Relaxed crystal structures

BiUSe (P4/nmm), relaxed in r2SCAN:
{"group": "P4/nmm", "origin": 2, "cell": {"a": 4.319, "c": 9.069}, "sites": [["Bi", "2a", 0.75, 0.25, 0], ["U", "2c", 0.25, 0.25, 0.3008], ["Se", "2c", 0.25, 0.25, 0.6291]]}
